Relaxed structures from a DFT study of Ta on Co's site at the basal ⟨a⟩ edge dislocation in Co (P63/mmc)

They can include metastable forms and reference structures, such as a clean host or a free molecule. Learned potentials proposed many of the starting structures, and made any amorphous part.

The defect in the dipole's cell (Co743Ta, net moment 1230 μB), relaxed in RPBE with the first 506 atoms held:
744
Lattice="39.1538 0 0 0.0682 24.4975 2.1788 0 0 8.7151" pbc="T T T"
Co 9.427 5.296 0.511
Co 12.111 5.293 0.528
Co 4.012 5.225 0.642
Co 6.728 5.303 0.561
Co 14.832 5.261 0.603
Co 38.115 0.956 0.746
Co 1.569 1.085 0.725
Co 17.309 1.12 0.718
Co 4.181 1.202 0.7
Co 14.694 1.227 0.691
Co 6.795 1.272 0.68
Co 9.428 1.291 0.673
Co 12.07 1.279 0.676
Co 25.227 4.828 0.71
Co 27.77 4.785 0.712
Co 30.311 4.782 0.713
Co 32.853 4.818 0.712
Co 22.678 4.904 0.705
Co 35.397 4.888 0.71
Co 20.113 5.01 0.694
Co 37.952 4.985 0.704
Co 1.378 5.101 0.686
Co 17.511 5.135 0.667
Co 5.88 9.446 0.857
Co 10.704 9.447 0.927
Co 8.297 9.457 0.914
Co 13.114 9.45 0.887
Co 8.098 3.301 1.234
Co 10.758 3.294 1.22
Co 2.815 3.167 1.345
Co 16.056 3.208 1.316
Co 5.452 3.277 1.287
Co 13.414 3.287 1.257
Co 34.178 2.823 1.438
Co 21.295 2.939 1.408
Co 36.756 2.914 1.421
Co 0.197 3.033 1.391
Co 18.688 3.068 1.37
Co 26.546 6.84 1.409
Co 29.05 6.818 1.407
Co 31.555 6.834 1.409
Co 24.046 6.899 1.417
Co 34.058 6.886 1.416
Co 21.556 6.989 1.432
Co 36.555 6.968 1.428
Co 39.034 7.077 1.449
Co 33.972 10.98 1.388
Co 21.711 11.099 1.433
Co 36.426 11.074 1.426
Co 19.091 7.109 1.463
Co 2.326 7.209 1.496
Co 16.668 7.256 1.538
Co 19.27 11.233 1.478
Co 38.873 11.199 1.466
Co 2.159 11.333 1.507
Co 16.831 11.371 1.524
Co 38.774 15.333 1.453
Co 2.073 15.455 1.482
Co 4.541 15.55 1.504
Co 16.923 15.485 1.489
Co 7.018 15.61 1.521
Co 9.498 15.634 1.53
Co 11.977 15.621 1.527
Co 14.454 15.571 1.511
Co 4.726 7.351 1.606
Co 4.603 11.448 1.552
Co 7.053 11.51 1.598
Co 9.497 11.519 1.625
Co 11.937 11.513 1.614
Co 14.385 11.471 1.573
Co 7.105 7.394 1.748
Co 14.284 7.38 1.679
Co 9.499 7.357 1.81
Co 11.901 7.366 1.789
Co 8.084 5.301 2.708
Co 10.768 5.293 2.689
Co 13.466 5.29 2.739
Co 2.685 5.163 2.847
Co 16.184 5.202 2.819
Co 5.364 5.279 2.782
Co 24.104 8.946 2.848
Co 26.58 8.887 2.831
Co 29.059 8.865 2.824
Co 31.539 8.88 2.83
Co 34.017 8.931 2.846
Co 36.408 13.135 2.837
Co 36.815 0.895 2.934
Co 0.264 1.021 2.915
Co 2.875 1.147 2.892
Co 18.617 1.054 2.909
Co 5.487 1.244 2.867
Co 16.001 1.18 2.883
Co 8.109 1.286 2.854
Co 10.75 1.288 2.852
Co 13.384 1.26 2.861
Co 26.499 4.802 2.89
Co 29.041 4.779 2.891
Co 31.582 4.795 2.891
Co 34.124 4.849 2.89
Co 23.953 4.862 2.887
Co 36.673 4.933 2.886
Co 0.084 5.042 2.875
Co 21.398 4.954 2.88
Co 18.818 5.07 2.862
Co 21.639 9.041 2.872
Co 36.488 9.019 2.867
Co 38.945 9.135 2.894
Co 19.189 9.169 2.905
Co 2.234 9.27 2.934
Co 19.297 13.301 2.887
Co 38.848 13.268 2.879
Co 2.138 13.397 2.919
Co 16.854 13.429 2.932
Co 38.682 17.392 2.898
Co 2 17.507 2.923
Co 17 17.535 2.927
Co 4.494 17.596 2.936
Co 14.507 17.618 2.94
Co 6.996 17.656 2.944
Co 9.501 17.681 2.947
Co 12.005 17.668 2.946
Co 1.774 21.559 2.94
Co 17.234 21.588 2.938
Co 4.356 21.657 2.92
Co 6.929 21.723 2.91
Co 12.077 21.736 2.91
Co 14.652 21.68 2.919
Co 9.502 21.751 2.907
Co 16.754 9.315 2.956
Co 4.665 9.403 2.997
Co 14.325 9.43 3.032
Co 4.591 13.5 2.958
Co 14.402 13.522 2.971
Co 7.047 13.562 2.987
Co 9.499 13.581 2.998
Co 11.949 13.57 2.994
Co 38.328 21.434 2.974
Co 9.501 9.449 3.107
Co 7.091 9.462 3.068
Co 11.908 9.45 3.091
Co 6.774 3.299 3.437
Co 9.428 3.297 3.399
Co 12.088 3.293 3.412
Co 1.503 3.099 3.549
Co 17.375 3.14 3.523
Co 4.133 3.23 3.496
Co 14.736 3.26 3.465
Co 35.466 2.864 3.609
Co 19.995 3.001 3.57
Co 38.051 2.971 3.586
Co 27.798 6.824 3.586
Co 30.302 6.821 3.586
Co 22.799 6.94 3.602
Co 25.295 6.865 3.591
Co 32.807 6.855 3.591
Co 35.308 6.923 3.6
Co 20.319 7.046 3.622
Co 37.798 7.02 3.615
Co 1.109 7.141 3.646
Co 35.2 11.022 3.585
Co 37.65 11.134 3.625
Co 20.49 11.164 3.634
Co 37.553 15.265 3.612
Co 0.845 15.397 3.647
Co 3.142 19.59 3.646
Co 15.861 19.616 3.647
Co 5.689 19.667 3.643
Co 8.231 19.712 3.642
Co 10.772 19.718 3.642
Co 13.314 19.685 3.644
Co 36.955 23.383 3.635
Co 0.411 23.512 3.613
Co 18.601 23.545 3.607
Co 3.012 23.633 3.595
Co 5.606 23.722 3.579
Co 13.402 23.739 3.573
Co 15.998 23.662 3.589
Co 8.2 23.768 3.565
Co 10.802 23.773 3.561
Co 17.873 7.18 3.671
Co 3.531 7.281 3.721
Co 0.939 11.266 3.665
Co 18.051 11.304 3.68
Co 3.38 11.396 3.708
Co 15.61 11.429 3.727
Co 18.152 15.428 3.654
Co 3.305 15.506 3.672
Co 15.69 15.533 3.68
Co 5.779 15.585 3.692
Co 8.258 15.627 3.706
Co 10.738 15.632 3.709
Co 13.216 15.601 3.699
Co 0.583 19.487 3.654
Co 15.473 7.331 3.782
Co 5.828 11.487 3.755
Co 8.277 11.519 3.794
Co 10.717 11.517 3.803
Co 13.16 11.499 3.775
Co 5.916 7.396 3.861
Co 13.095 7.382 3.925
Co 8.299 7.373 3.97
Co 10.701 7.354 3.988
Co 6.728 5.302 4.919
Co 9.427 5.296 4.868
Co 12.111 5.294 4.886
Co 14.694 1.227 5.049
Co 6.795 1.272 5.037
Co 9.428 1.291 5.031
Co 12.07 1.279 5.034
Co 1.378 5.101 5.043
Co 17.511 5.135 5.024
Co 4.011 5.226 4.999
Co 14.831 5.261 4.96
Co 25.342 8.911 5.017
Co 27.82 8.871 5.004
Co 30.299 8.868 5.004
Co 32.779 8.901 5.016
Co 22.87 8.989 5.038
Co 35.254 8.971 5.035
Co 37.628 13.2 5.037
Co 38.115 0.956 5.104
Co 1.569 1.085 5.083
Co 17.309 1.12 5.075
Co 4.181 1.202 5.058
Co 25.227 4.828 5.067
Co 27.77 4.785 5.07
Co 30.311 4.782 5.07
Co 32.853 4.818 5.07
Co 22.678 4.904 5.063
Co 35.397 4.888 5.068
Co 20.113 5.01 5.052
Co 37.952 4.985 5.061
Co 20.412 9.102 5.065
Co 37.719 9.074 5.058
Co 1.014 9.201 5.09
Co 17.97 9.241 5.106
Co 3.45 9.34 5.14
Co 0.915 13.334 5.078
Co 18.077 13.368 5.088
Co 3.363 13.453 5.117
Co 15.628 13.481 5.131
Co 0.76 17.452 5.092
Co 3.245 17.555 5.109
Co 5.744 17.63 5.119
Co 13.257 17.647 5.123
Co 15.755 17.58 5.113
Co 8.248 17.673 5.125
Co 10.753 17.679 5.126
Co 0.477 21.499 5.134
Co 3.067 21.612 5.108
Co 15.941 21.639 5.106
Co 5.642 21.695 5.093
Co 8.215 21.742 5.087
Co 10.789 21.749 5.087
Co 13.364 21.713 5.092
Co 5.88 9.446 5.214
Co 15.539 9.382 5.171
Co 13.114 9.45 5.245
Co 5.819 13.536 5.153
Co 8.274 13.576 5.174
Co 10.724 13.579 5.176
Co 13.175 13.552 5.164
Co 10.704 9.447 5.285
Co 8.297 9.457 5.272
Co 5.452 3.278 5.645
Co 8.099 3.301 5.591
Co 10.759 3.294 5.577
Co 13.414 3.287 5.615
Co 0.197 3.033 5.748
Co 18.688 3.068 5.727
Co 2.815 3.167 5.703
Co 16.056 3.208 5.674
Co 33.972 10.98 5.746
Co 6.902 23.75 5.75
Co 9.5 23.775 5.739
Co 12.103 23.761 5.744
Co 34.178 2.823 5.795
Co 21.295 2.939 5.766
Co 36.756 2.914 5.778
Co 26.546 6.84 5.767
Co 29.05 6.818 5.765
Co 31.555 6.834 5.767
Co 24.046 6.899 5.774
Co 34.058 6.886 5.774
Co 21.556 6.989 5.789
Co 36.555 6.968 5.786
Co 19.091 7.109 5.82
Co 39.034 7.077 5.806
Co 21.711 11.099 5.791
Co 36.426 11.074 5.784
Co 19.27 11.233 5.835
Co 38.873 11.199 5.823
Co 38.774 15.333 5.81
Co 2.073 15.455 5.839
Co 16.923 15.485 5.847
Co 38.447 19.429 5.842
Co 1.865 19.542 5.828
Co 4.416 19.633 5.823
Co 17.138 19.57 5.829
Co 6.96 19.694 5.821
Co 9.501 19.72 5.82
Co 12.043 19.706 5.822
Co 14.587 19.655 5.824
Co 38.261 23.447 5.803
Co 1.712 23.575 5.783
Co 17.298 23.608 5.777
Co 4.309 23.683 5.766
Co 14.7 23.706 5.76
Co 2.326 7.209 5.854
Co 16.668 7.256 5.895
Co 2.159 11.333 5.865
Co 4.603 11.448 5.91
Co 16.831 11.371 5.882
Co 14.385 11.471 5.93
Co 4.541 15.55 5.861
Co 7.018 15.61 5.879
Co 9.498 15.634 5.888
Co 11.977 15.621 5.884
Co 14.454 15.571 5.869
Co 4.726 7.352 5.964
Co 14.284 7.38 6.036
Co 7.053 11.51 5.956
Co 9.497 11.519 5.982
Co 11.937 11.513 5.972
Co 7.105 7.393 6.106
Co 11.901 7.366 6.147
Co 9.498 7.357 6.167
Co 10.768 5.293 7.047
Co 5.364 5.28 7.14
Co 8.084 5.301 7.065
Co 13.467 5.29 7.097
Co 2.875 1.147 7.249
Co 5.487 1.244 7.225
Co 16.001 1.18 7.24
Co 8.109 1.286 7.211
Co 10.75 1.288 7.21
Co 13.385 1.26 7.218
Co 26.499 4.802 7.247
Co 29.041 4.779 7.249
Co 31.582 4.795 7.249
Co 34.124 4.849 7.248
Co 23.953 4.862 7.244
Co 36.673 4.933 7.244
Co 0.084 5.042 7.233
Co 21.398 4.954 7.237
Co 18.818 5.07 7.22
Co 2.685 5.163 7.205
Co 16.184 5.202 7.176
Co 24.104 8.946 7.205
Co 26.58 8.887 7.188
Co 29.059 8.865 7.181
Co 31.539 8.88 7.188
Co 34.017 8.931 7.204
Co 21.639 9.041 7.229
Co 36.488 9.019 7.225
Co 36.408 13.135 7.194
Co 19.297 13.3 7.245
Co 38.848 13.268 7.237
Co 36.815 0.895 7.292
Co 0.264 1.021 7.273
Co 18.617 1.054 7.266
Co 38.945 9.135 7.252
Co 19.189 9.169 7.262
Co 2.234 9.27 7.291
Co 16.754 9.314 7.314
Co 2.138 13.397 7.276
Co 16.854 13.429 7.289
Co 4.591 13.5 7.315
Co 14.402 13.522 7.328
Co 7.047 13.562 7.345
Co 38.682 17.392 7.256
Co 2 17.507 7.28
Co 17.001 17.535 7.285
Co 4.494 17.596 7.293
Co 14.507 17.618 7.297
Co 6.996 17.656 7.302
Co 9.501 17.681 7.305
Co 12.005 17.668 7.304
Co 38.328 21.434 7.332
Co 1.774 21.558 7.298
Co 17.234 21.588 7.296
Co 4.356 21.658 7.278
Co 6.929 21.723 7.268
Co 12.077 21.736 7.267
Co 14.652 21.68 7.276
Co 9.502 21.751 7.265
Co 4.665 9.403 7.354
Co 14.325 9.43 7.389
Co 7.091 9.461 7.426
Co 11.908 9.45 7.449
Co 9.499 13.581 7.356
Co 11.949 13.57 7.351
Co 9.501 9.449 7.464
Co 6.773 3.299 7.794
Co 9.428 3.296 7.756
Co 12.088 3.293 7.769
Co 14.736 3.26 7.823
Co 19.995 3.001 7.927
Co 38.051 2.971 7.944
Co 1.503 3.099 7.906
Co 17.375 3.14 7.881
Co 4.133 3.23 7.853
Co 27.798 6.824 7.944
Co 30.302 6.821 7.944
Co 25.295 6.865 7.948
Co 32.807 6.855 7.948
Co 35.2 11.022 7.943
Co 5.605 23.722 7.937
Co 13.402 23.739 7.93
Co 15.998 23.662 7.947
Co 8.2 23.768 7.922
Co 10.802 23.773 7.919
Co 35.466 2.864 7.967
Co 22.799 6.94 7.959
Co 35.308 6.923 7.958
Co 20.319 7.046 7.98
Co 37.798 7.02 7.973
Co 1.109 7.141 8.003
Co 17.873 7.18 8.028
Co 37.65 11.134 7.982
Co 20.49 11.164 7.992
Co 0.939 11.266 8.022
Co 18.051 11.304 8.037
Co 37.553 15.265 7.969
Co 0.845 15.397 8.005
Co 18.152 15.428 8.011
Co 3.305 15.506 8.03
Co 15.69 15.532 8.037
Co 5.779 15.585 8.049
Co 0.583 19.487 8.012
Co 3.142 19.59 8.003
Co 15.861 19.616 8.005
Co 5.689 19.667 8
Co 8.231 19.712 7.999
Co 10.772 19.718 8
Co 13.314 19.685 8.001
Co 36.955 23.383 7.993
Co 0.411 23.512 7.971
Co 18.601 23.545 7.965
Co 3.012 23.633 7.953
Co 3.531 7.281 8.078
Co 15.473 7.33 8.139
Co 3.38 11.396 8.066
Co 15.61 11.429 8.085
Co 5.828 11.487 8.112
Co 13.16 11.5 8.132
Co 8.258 15.627 8.063
Co 10.738 15.632 8.067
Co 13.216 15.601 8.056
Co 5.916 7.397 8.218
Co 8.276 11.519 8.152
Co 10.717 11.517 8.16
Co 8.298 7.372 8.327
Co 10.701 7.354 8.346
Co 13.095 7.382 8.282
Co 25.342 8.911 9.374
Co 27.82 8.871 9.362
Co 30.299 8.868 9.361
Co 32.779 8.901 9.373
Co 22.87 8.989 9.395
Co 35.254 8.971 9.392
Co 20.412 9.102 9.423
Co 37.719 9.074 9.416
Co 1.014 9.201 9.448
Co 37.628 13.2 9.395
Co 0.915 13.334 9.435
Co 18.077 13.368 9.446
Co 0.76 17.452 9.449
Co 5.642 21.695 9.45
Co 8.215 21.742 9.444
Co 10.789 21.749 9.444
Co 13.364 21.713 9.449
Co 17.97 9.241 9.464
Co 3.45 9.34 9.498
Co 15.539 9.382 9.529
Co 3.363 13.453 9.475
Co 5.819 13.536 9.511
Co 15.628 13.481 9.489
Co 8.274 13.576 9.531
Co 10.724 13.579 9.534
Co 13.175 13.551 9.521
Co 3.245 17.555 9.466
Co 5.744 17.63 9.477
Co 13.257 17.647 9.48
Co 15.755 17.58 9.471
Co 8.248 17.673 9.482
Co 10.753 17.679 9.484
Co 0.477 21.499 9.492
Co 3.066 21.612 9.465
Co 15.941 21.639 9.463
Co 1.712 23.575 10.14
Co 17.298 23.608 10.134
Co 4.309 23.683 10.124
Co 6.902 23.75 10.108
Co 14.7 23.706 10.117
Co 9.5 23.776 10.097
Co 12.103 23.761 10.102
Co 38.447 19.429 10.2
Co 1.865 19.542 10.185
Co 4.416 19.632 10.18
Co 17.138 19.57 10.187
Co 6.96 19.694 10.178
Co 9.501 19.72 10.178
Co 12.043 19.706 10.179
Co 14.587 19.655 10.181
Co 38.261 23.447 10.16
Co 19.922 0.989 0.74
Co 27.722 0.724 0.787
Co 30.327 0.731 0.793
Co 25.124 0.781 0.777
Co 32.923 0.763 0.779
Co 35.516 0.842 0.763
Co 22.528 0.865 0.758
Co 33.906 15.071 1.344
Co 29.029 2.747 1.447
Co 23.88 2.841 1.43
Co 26.458 2.773 1.443
Co 31.605 2.768 1.445
Co 26.613 10.931 1.366
Co 29.067 10.911 1.357
Co 31.518 10.926 1.365
Co 24.16 10.994 1.395
Co 24.253 15.098 1.352
Co 21.82 15.227 1.419
Co 36.335 15.196 1.41
Co 19.379 15.365 1.46
Co 26.675 17.027 2.63
Co 29.099 17.089 2.569
Co 31.484 17.108 2.596
Co 29.072 12.963 2.735
Co 31.515 12.977 2.749
Co 24.308 17.145 2.742
Co 33.859 17.118 2.721
Co 24.176 13.043 2.796
Co 26.629 12.974 2.756
Co 33.964 13.029 2.793
Co 21.736 13.164 2.845
Co 36.248 17.256 2.841
Co 23.825 0.815 2.943
Co 34.221 0.798 2.949
Co 21.225 0.925 2.927
Co 21.914 17.286 2.853
Co 19.476 17.422 2.904
Co 26.425 0.744 2.963
Co 29.022 0.72 2.973
Co 31.627 0.739 2.963
Co 22.446 21.332 3.006
Co 35.707 21.301 3.019
Co 19.826 21.467 2.964
Co 25.115 21.203 3.063
Co 30.397 21.188 3.116
Co 33.068 21.208 3.073
Co 27.749 21.229 3.164
Co 27.877 15.022 3.445
Co 30.284 15.028 3.441
Co 27.841 10.917 3.538
Co 30.293 10.914 3.538
Co 25.454 15.03 3.499
Co 32.695 15.038 3.489
Co 25.169 2.8 3.615
Co 27.744 2.756 3.624
Co 30.318 2.75 3.625
Co 32.891 2.79 3.621
Co 22.59 2.886 3.599
Co 32.745 10.948 3.554
Co 22.934 11.043 3.593
Co 25.385 10.956 3.558
Co 35.122 15.127 3.56
Co 23.032 15.156 3.571
Co 20.599 15.297 3.621
Co 23.822 23.291 3.649
Co 21.208 23.415 3.626
Co 34.503 19.246 3.728
Co 23.625 19.272 3.719
Co 20.994 19.399 3.671
Co 37.151 19.368 3.677
Co 18.415 19.516 3.654
Co 26.434 23.232 3.673
Co 29.096 23.214 3.679
Co 31.729 23.215 3.674
Co 34.345 23.276 3.658
Co 31.791 19.191 3.812
Co 26.335 19.167 3.859
Co 29.129 19.186 3.892
Co 27.884 17.135 4.731
Co 30.291 17.116 4.738
Co 25.492 17.077 4.847
Co 32.671 17.097 4.83
Co 27.851 12.966 4.921
Co 30.292 12.969 4.917
Co 32.738 12.997 4.949
Co 25.403 13.001 4.957
Co 22.956 13.099 5.001
Co 35.187 13.075 4.994
Co 20.518 13.232 5.045
Co 23.117 17.216 4.99
Co 35.049 17.184 4.969
Co 27.724 0.727 5.146
Co 30.328 0.726 5.149
Co 25.122 0.777 5.132
Co 32.926 0.765 5.134
Co 35.517 0.843 5.12
Co 22.524 0.868 5.114
Co 19.921 0.99 5.097
Co 37.459 17.325 5.055
Co 20.7 17.357 5.064
Co 18.242 17.481 5.096
Co 18.525 21.532 5.127
Co 34.393 21.247 5.223
Co 23.758 21.274 5.206
Co 21.128 21.403 5.161
Co 37.022 21.369 5.173
Co 26.411 21.189 5.3
Co 29.086 21.196 5.33
Co 31.751 21.2 5.273
Co 26.67 15.028 5.638
Co 29.079 15.034 5.607
Co 31.486 15.03 5.64
Co 26.614 10.93 5.724
Co 29.066 10.911 5.715
Co 31.518 10.927 5.723
Co 24.244 15.086 5.717
Co 33.907 15.072 5.703
Co 29.031 2.747 5.804
Co 23.88 2.841 5.787
Co 26.456 2.772 5.8
Co 31.605 2.768 5.802
Co 24.159 10.995 5.754
Co 21.817 15.226 5.778
Co 36.337 15.195 5.768
Co 19.378 15.365 5.818
Co 19.697 19.461 5.839
Co 33.041 23.243 5.846
Co 25.127 23.257 5.837
Co 35.651 23.326 5.825
Co 22.513 23.355 5.815
Co 19.902 23.482 5.794
Co 24.944 19.213 5.917
Co 33.155 19.207 5.948
Co 22.292 19.34 5.867
Co 35.84 19.307 5.876
Co 27.761 23.198 5.851
Co 30.414 23.211 5.854
Co 27.74 19.199 6.008
Co 30.465 19.193 6.001
Co 26.7 17.104 6.944
Co 29.084 17.127 6.894
Co 31.476 17.106 6.955
Co 26.623 12.977 7.113
Co 29.077 12.965 7.091
Co 31.515 12.98 7.109
Co 24.321 17.142 7.103
Co 33.855 17.122 7.079
Co 24.179 13.047 7.159
Co 33.964 13.029 7.15
Co 21.737 13.163 7.202
Co 21.92 17.29 7.212
Co 36.247 17.256 7.199
Co 26.423 0.741 7.317
Co 29.024 0.716 7.327
Co 31.63 0.745 7.32
Co 23.823 0.822 7.301
Co 34.222 0.8 7.306
Co 21.224 0.927 7.285
Co 19.477 17.422 7.262
Co 19.824 21.469 7.321
Co 25.057 21.231 7.41
Co 33.077 21.215 7.428
Co 22.437 21.338 7.361
Co 35.709 21.303 7.376
Co 27.746 21.172 7.525
Co 30.44 21.199 7.47
Co 27.875 15.002 7.781
Co 30.28 15.044 7.801
Co 32.694 15.039 7.846
Co 27.841 10.916 7.894
Co 30.292 10.914 7.896
Co 32.745 10.948 7.911
Co 25.386 10.956 7.915
Co 25.463 15.059 7.857
Co 35.121 15.128 7.917
Co 23.033 15.156 7.928
Co 25.17 2.801 7.973
Co 27.744 2.753 7.981
Co 30.317 2.751 7.982
Co 32.891 2.792 7.979
Co 22.589 2.887 7.957
Co 22.934 11.043 7.951
Co 20.6 15.297 7.978
Co 20.992 19.401 8.03
Co 37.151 19.368 8.034
Co 18.414 19.517 8.012
Co 26.441 23.229 8.015
Co 29.087 23.205 8.024
Co 31.73 23.223 8.033
Co 23.819 23.303 8.009
Co 34.347 23.279 8.017
Co 21.206 23.418 7.984
Co 26.269 19.198 8.071
Co 29.161 19.193 8.136
Co 34.505 19.248 8.087
Co 23.616 19.275 8.069
Co 31.803 19.197 8.158
Co 27.896 17.028 9.069
Co 30.273 17.152 9.107
Co 25.526 17.136 9.211
Co 32.663 17.093 9.185
Co 25.401 13.004 9.311
Co 27.852 12.961 9.277
Co 30.295 12.969 9.273
Co 32.739 12.997 9.306
Co 23.128 17.213 9.342
Co 35.044 17.186 9.325
Co 22.957 13.102 9.359
Co 35.187 13.076 9.352
Co 20.518 13.232 9.403
Co 37.458 17.325 9.412
Co 20.706 17.358 9.42
Co 18.243 17.48 9.453
Co 21.128 21.402 9.52
Co 37.021 21.368 9.531
Co 18.526 21.531 9.485
Co 29.14 21.243 9.64
Co 31.759 21.205 9.632
Co 34.393 21.246 9.582
Co 23.748 21.279 9.567
Co 26.346 21.254 9.597
Co 26.671 15.014 9.994
Co 29.08 15.026 9.969
Co 31.483 15.035 9.995
Co 22.294 19.337 10.224
Co 35.842 19.307 10.234
Co 19.697 19.459 10.197
Co 27.76 23.19 10.214
Co 30.425 23.227 10.221
Co 33.044 23.247 10.205
Co 25.116 23.273 10.207
Co 35.652 23.327 10.183
Co 22.509 23.358 10.174
Co 19.901 23.482 10.153
Co 24.915 19.223 10.286
Ta 27.708 19.213 10.334
Co 33.151 19.204 10.305
Co 30.508 19.2 10.369
